Relaxed surfaces of ThCoSi (P63/mmc)

Miller indices refer to the conventional cell with roughly a = 4.0 Å, c = 8.1 Å. A slab's termination, or an adsorbate's site, needn't be the most stable one. Unless it was free, the lattice is the bulk crystal's, which may come from another functional.

A (10-12) slab (8 Co, 8 Si and 8 Th atoms, net moment 4.1 μB), relaxed in r2SCAN:
24
Lattice="4.0437 0 0 0 10.7531 0 0 0 24.4774" pbc="T T F"
Si 2.022 3.803 7.914
Co 0 9.356 8.16
Th 2.022 0.793 8.34
Th 0 6.109 8.357
Co 0 2.953 8.563
Si 2.022 8.444 8.613
Co 2.022 6.826 10.307
Si 0 1.623 10.454
Th 0 9.295 10.875
Th 2.022 3.913 10.962
Co 2.022 0.841 11.321
Si 0 6.21 11.368
Si 2.022 10.083 13.109
Co 0 4.699 13.157
Th 0 1.627 13.515
Th 2.022 6.998 13.602
Si 2.022 3.917 14.023
Co 0 9.466 14.17
Co 2.022 2.586 15.915
Si 0 7.849 15.865
Th 0 4.746 16.138
Th 2.022 10.184 16.12
Co 2.022 6.937 16.318
Si 0 1.737 16.564

A (0001) slab (4 Co, 4 Si and 4 Th atoms, net moment 3.4 μB), relaxed in r2SCAN with the first 6 atoms held:
12
Lattice="4.0437 0 0 -2.0218 3.5019 0 0 0 29.8989" pbc="T T F"
Co 2.022 1.167 11.89
Si 0 2.335 11.89
Th 0 0 13.93
Si 2.022 1.167 15.969
Co 0 2.335 15.969
Th 0 0 18.009
Co 0 2.335 7.76
Si 2.022 1.167 7.855
Th 0 0 9.768
Si 0 2.335 19.97
Co 2.022 1.167 20.451
Th 0 0 21.875

A (11-24) slab (16 Co, 16 Si and 16 Th atoms, net moment 1.6 μB), relaxed in r2SCAN:
48
Lattice="7.0039 0 0 0 11.4883 0 0 0 25.6718" pbc="T T F"
Th 6.904 3.489 7.925
Th 0.1 9.233 7.925
Co 5.818 0.229 8.251
Si 1.044 0.705 8.275
Co 1.186 5.973 8.251
Si 5.96 6.45 8.275
Th 3.701 1.513 9.228
Si 2.503 4.332 9.158
Th 3.303 7.257 9.228
Si 4.501 10.077 9.158
Co 4.847 4.526 9.271
Co 2.156 10.27 9.271
Co 1.234 2.603 10.156
Co 5.77 8.347 10.156
Si 5.945 3.022 10.711
Si 1.059 8.766 10.711
Th 6.796 0.063 10.903
Th 0.208 5.807 10.903
Si 2.278 1.537 11.977
Si 4.726 7.281 11.977
Co 4.69 1.51 12.077
Th 3.557 4.345 12.075
Co 2.314 7.254 12.077
Th 3.447 10.089 12.075
Co 1.188 0.066 13.595
Th 6.949 2.976 13.597
Co 5.816 5.81 13.595
Th 0.055 8.72 13.597
Si 5.78 0.039 13.695
Si 1.224 5.783 13.695
Th 3.294 1.513 14.769
Th 3.71 7.257 14.769
Si 4.561 4.298 14.961
Si 2.443 10.042 14.961
Co 2.268 4.718 15.515
Co 4.736 10.462 15.515
Th 0.199 0.063 16.444
Co 5.658 2.794 16.401
Th 6.804 5.807 16.444
Co 1.346 8.539 16.401
Si 0.999 2.988 16.514
Si 6.005 8.732 16.514
Si 4.546 0.871 17.397
Co 2.316 1.347 17.421
Si 2.458 6.615 17.397
Co 4.688 7.091 17.421
Th 3.602 3.831 17.747
Th 3.402 9.575 17.747

A (10-13) slab (20 Co, 20 Si and 20 Th atoms, net moment 8.3 μB), relaxed in r2SCAN with the first 22 atoms held:
60
Lattice="8.0874 0 0 2.0218 13.3021 0 0 0 26.3602" pbc="T T F"
Si 4.044 5.597 11.211
Si 8.087 5.597 11.211
Co 2.022 4.676 11.927
Co 6.066 4.676 11.927
Th 2.022 7.771 12.106
Th 6.066 7.771 12.106
Co 2.022 10.866 12.285
Co 6.066 10.866 12.285
Si 4.044 9.944 13.001
Si 8.087 9.944 13.001
Th 4.044 13.039 13.18
Th 8.087 13.039 13.18
Si 2.022 2.832 13.359
Si 6.066 2.832 13.359
Co 4.044 1.91 14.075
Co 8.087 1.91 14.075
Th 4.044 5.005 14.254
Th 8.087 5.005 14.254
Co 4.044 8.1 14.433
Co 8.087 8.1 14.433
Si 2.022 7.178 15.149
Si 6.066 7.178 15.149
Th 8.094 0.661 8.187
Co 8.09 3.132 8.42
Si 2.21 2.494 8.888
Si 5.882 2.486 8.883
Th 1.936 5.528 8.913
Th 6.157 5.522 8.914
Si 2.02 8.477 9.16
Si 6.058 8.463 9.177
Co 4.05 3.911 9.454
Co 4.037 7.434 9.634
Co 8.086 7.403 9.621
Co 1.963 0.42 10.065
Co 6.123 0.413 10.067
Th 4.029 10.528 10.061
Th 8.096 10.534 10.062
Si 6.061 12.662 10.693
Si 2.023 12.74 10.875
Th 8.087 2.541 11.107
Th 4.044 2.263 11.272
Th 2.021 10.512 15.088
Th 6.065 10.234 15.253
Si 4.042 0.036 15.486
Si 8.091 0.114 15.667
Th 2.036 2.247 16.299
Th 6.057 2.241 16.298
Co 4.103 12.356 16.295
Co 8.03 12.362 16.293
Co 2.029 5.342 16.727
Co 6.067 5.373 16.739
Co 2.015 8.864 16.906
Si 4.045 4.299 17.2
Si 8.095 4.312 17.183
Th 4.129 7.247 17.447
Th 7.996 7.254 17.446
Si 3.856 10.281 17.473
Si 8.271 10.289 17.477
Co 6.063 9.644 17.94
Th 6.059 12.114 18.173
